Relaxed crystal structures

Pb2GeO4 (P42/mbc), relaxed in r2SCAN:
{"group": "P4_2/mbc", "cell": {"a": 8.587, "c": 5.909}, "sites": [["Ge", "4d", 0, 0.5, 0.25], ["Pb", "8h", 0.1374, 0.1585, 0], ["O", "8g", 0.6551, 0.1551, 0.25], ["O", "8h", 0.0943, 0.6145, 0]]}

GeO2 (I4/m), relaxed in PBEsol:
{"group": "I4/m", "cell": {"a": 9.795, "c": 2.876}, "sites": [["Ge", "8h", 0.3502, 0.1688, 0], ["O", "8h", 0.1538, 0.2047, 0], ["O", "8h", 0.5421, 0.162, 0]]}

GeO2 (I4/m), relaxed in r2SCAN:
{"group": "I4/m", "cell": {"a": 9.753, "c": 2.864}, "sites": [["Ge", "8h", 0.3507, 0.169, 0], ["O", "8h", 0.1543, 0.2051, 0], ["O", "8h", 0.5421, 0.1617, 0]]}

GeO2 (I4/m), relaxed in r2SCAN:
{"group": "I4/m", "cell": {"a": 16.006, "c": 2.867}, "sites": [["Ge", "8h", 0.6008, 0.0949, 0], ["Ge", "8h", 0.4117, 0.2963, 0], ["Ge", "8h", 0.1051, 0.7889, 0], ["O", "8h", 0.5283, 0.2947, 0], ["O", "8h", 0.1013, 0.6713, 0], ["O", "8h", 0.4806, 0.0983, 0], ["O", "8h", 0.9057, 0.7193, 0], ["O", "8h", 0.9079, 0.8734, 0], ["O", "8h", 0.6816, 0.2919, 0]]}

MnGeO4 (P42/m), relaxed in r2SCAN:
{"group": "P4_2/m", "cell": {"a": 9.728, "c": 2.858}, "sites": [["Mn", "4j", 0.8509, 0.1677, 0], ["O", "4j", 0.0425, 0.161, 0], ["O", "4j", 0.2953, 0.154, 0], ["Ge", "4j", 0.6688, 0.6509, 0], ["O", "4j", 0.6627, 0.4587, 0], ["O", "4j", 0.6558, 0.2049, 0]]}

MnGeO4 (P4/m), relaxed in r2SCAN:
{"group": "P4/m", "cell": {"a": 13.765, "c": 2.855}, "sites": [["Ge", "4j", 0.2607, 0.9092, 0], ["Ge", "4k", 0.2412, 0.0917, 0.5], ["Mn", "4j", 0.757, 0.4099, 0], ["Mn", "4k", 0.7406, 0.5899, 0.5], ["O", "4j", 0.1804, 0.0256, 0], ["O", "4k", 0.3217, 0.9746, 0.5], ["O", "4j", 0.3533, 0.8097, 0], ["O", "4k", 0.1482, 0.191, 0.5], ["O", "4j", 0.6785, 0.5242, 0], ["O", "4k", 0.819, 0.4757, 0.5], ["O", "4j", 0.8515, 0.3106, 0], ["O", "4k", 0.6477, 0.6893, 0.5]]}

Mn5Ge4O18 (C2/m), relaxed in r2SCAN:
{"group": "C2/m", "cell": {"a": 13.786, "b": 2.856, "c": 17.463, "beta": 111.83}, "sites": [["Mn", "2a", 0, 0, 0], ["Mn", "4i", 0.5905, 0, 0.1518], ["Mn", "4i", 0.9851, 0, 0.2804], ["Ge", "4i", 0.3095, 0, 0.2944], ["Ge", "4i", 0.702, 0, 0.4227], ["O", "4i", 0.0487, 0, 0.2021], ["O", "4i", 0.7265, 0, 0.2351], ["O", "4i", 0.2489, 0, 0.3736], ["O", "4i", 0.5702, 0, 0.3395], ["O", "4i", 0.3958, 0, 0.2278], ["O", "4i", 0.1252, 0, 0.095], ["O", "4i", 0.9008, 0, 0.3463], ["O", "4i", 0.1695, 0, 0.4793], ["O", "4i", 0.4649, 0, 0.0566]]}

Mn3Ge2O10 (C2/m), relaxed in r2SCAN:
{"group": "C2/m", "cell": {"a": 13.786, "b": 2.855, "c": 18.677, "beta": 92.02}, "sites": [["Mn", "4i", 0.7439, 0, 0.0658], ["Mn", "4i", 0.2311, 0, 0.1976], ["Mn", "4i", 0.9023, 0, 0.3092], ["Ge", "4i", 0.585, 0, 0.3214], ["Ge", "4i", 0.2584, 0, 0.4329], ["O", "4i", 0.7986, 0, 0.2412], ["O", "4i", 0.1378, 0, 0.27], ["O", "4i", 0.6863, 0, 0.3903], ["O", "4i", 0.3475, 0, 0.3606], ["O", "4i", 0.4646, 0, 0.2636], ["O", "4i", 0.6672, 0, 0.1482], ["O", "4i", 0.0204, 0, 0.3665], ["O", "4i", 0.8199, 0, 0.482], ["O", "4i", 0.3078, 0, 0.1149], ["O", "4i", 0.1793, 0, 0.0166]]}

Mn3Ge2O10 (Cm), relaxed in r2SCAN:
{"group": "Cm", "cell": {"a": 13.764, "b": 2.854, "c": 18.683, "beta": 91.3}, "sites": [["Mn", "2a", 0.7445, 0, 0.0658], ["Mn", "2a", 0.2551, 0, 0.9345], ["Mn", "2a", 0.2321, 0, 0.198], ["Mn", "2a", 0.7669, 0, 0.8024], ["Mn", "2a", 0.9033, 0, 0.3083], ["Mn", "2a", 0.5839, 0, 0.3204], ["Ge", "2a", 0.0958, 0, 0.6916], ["Ge", "2a", 0.4131, 0, 0.6773], ["Ge", "2a", 0.2563, 0, 0.4319], ["Ge", "2a", 0.7411, 0, 0.5664], ["O", "2a", 0.8013, 0, 0.2401], ["O", "2a", 0.1973, 0, 0.7599], ["O", "2a", 0.1402, 0, 0.2706], ["O", "2a", 0.8581, 0, 0.7286], ["O", "2a", 0.6857, 0, 0.39], ["O", "2a", 0.3121, 0, 0.6087], ["O", "2a", 0.3478, 0, 0.3592], ["O", "2a", 0.6515, 0, 0.6403], ["O", "2a", 0.4677, 0, 0.2626], ["O", "2a", 0.532, 0, 0.7367], ["O", "2a", 0.6682, 0, 0.1492], ["O", "2a", 0.3309, 0, 0.8507], ["O", "2a", 0.0194, 0, 0.366], ["O", "2a", 0.9779, 0, 0.6325], ["O", "2a", 0.8189, 0, 0.4805], ["O", "2a", 0.1787, 0, 0.5182], ["O", "2a", 0.3088, 0, 0.1142], ["O", "2a", 0.6906, 0, 0.8863], ["O", "2a", 0.1791, 0, 0.0178], ["O", "2a", 0.8206, 0, 0.9825]]}

Mn7Ge3O20 (Cm), relaxed in r2SCAN:
{"group": "Cm", "cell": {"a": 13.748, "b": 2.853, "c": 18.683, "beta": 91.53}, "sites": [["Mn", "2a", 0.7445, 0, 0.0658], ["Mn", "2a", 0.2556, 0, 0.9345], ["Mn", "2a", 0.2322, 0, 0.1979], ["Mn", "2a", 0.7678, 0, 0.8026], ["Mn", "2a", 0.9039, 0, 0.3085], ["Mn", "2a", 0.5847, 0, 0.3204], ["Mn", "2a", 0.0973, 0, 0.691], ["Ge", "2a", 0.4145, 0, 0.6781], ["Ge", "2a", 0.2576, 0, 0.4321], ["Ge", "2a", 0.742, 0, 0.5667], ["O", "2a", 0.8015, 0, 0.2403], ["O", "2a", 0.1999, 0, 0.7595], ["O", "2a", 0.1406, 0, 0.2706], ["O", "2a", 0.8607, 0, 0.7293], ["O", "2a", 0.6868, 0, 0.3901], ["O", "2a", 0.3144, 0, 0.6088], ["O", "2a", 0.3488, 0, 0.3595], ["O", "2a", 0.6532, 0, 0.64], ["O", "2a", 0.468, 0, 0.2627], ["O", "2a", 0.534, 0, 0.7364], ["O", "2a", 0.6681, 0, 0.149], ["O", "2a", 0.332, 0, 0.8514], ["O", "2a", 0.0204, 0, 0.3662], ["O", "2a", 0.9801, 0, 0.6332], ["O", "2a", 0.8202, 0, 0.481], ["O", "2a", 0.1799, 0, 0.5182], ["O", "2a", 0.3089, 0, 0.1144], ["O", "2a", 0.6912, 0, 0.8859], ["O", "2a", 0.1791, 0, 0.0175], ["O", "2a", 0.8209, 0, 0.9829]]}

Mn5Ge4O18 (P-421m), relaxed in r2SCAN:
{"group": "P-42_1m", "cell": {"a": 4.394, "c": 25.813}, "sites": [["Mn", "2c", 0, 0.5, 0.0276], ["Mn", "2c", 0, 0.5, 0.1383], ["Mn", "2c", 0, 0.5, 0.2488], ["Ge", "2c", 0, 0.5, 0.3606], ["Ge", "2c", 0, 0.5, 0.4721], ["Ge", "2c", 0, 0.5, 0.5836], ["Ge", "2c", 0, 0.5, 0.6951], ["Mn", "2c", 0, 0.5, 0.8064], ["Mn", "2c", 0, 0.5, 0.917], ["O", "4e", 0.305, 0.805, 0.0276], ["O", "4e", 0.3047, 0.8047, 0.1384], ["O", "4e", 0.3057, 0.8057, 0.2493], ["O", "4e", 0.3058, 0.8058, 0.3607], ["O", "4e", 0.3057, 0.8057, 0.4721], ["O", "4e", 0.3057, 0.8057, 0.5836], ["O", "4e", 0.3059, 0.8059, 0.6949], ["O", "4e", 0.3049, 0.8049, 0.8063], ["O", "4e", 0.3049, 0.8049, 0.917]]}

Mn5Ge4O18 (C2/m), relaxed in r2SCAN:
{"group": "C2/m", "cell": {"a": 40.072, "b": 2.862, "c": 4.421, "beta": 90.76}, "sites": [["Mn", "2a", 0, 0, 0], ["Ge", "4i", 0.5549, 0, 0.5094], ["Ge", "4i", 0.11, 0, 0.0164], ["Mn", "4i", 0.6651, 0, 0.5206], ["Mn", "4i", 0.219, 0, 0.0269], ["O", "4i", 0.5886, 0, 0.8205], ["O", "4i", 0.0764, 0, 0.3193], ["O", "4i", 0.5214, 0, 0.1982], ["O", "4i", 0.0337, 0, 0.7003], ["O", "4i", 0.699, 0, 0.8177], ["O", "4i", 0.186, 0, 0.3236], ["O", "4i", 0.6313, 0, 0.212], ["O", "4i", 0.1437, 0, 0.7134], ["O", "4i", 0.7422, 0, 0.2157]]}
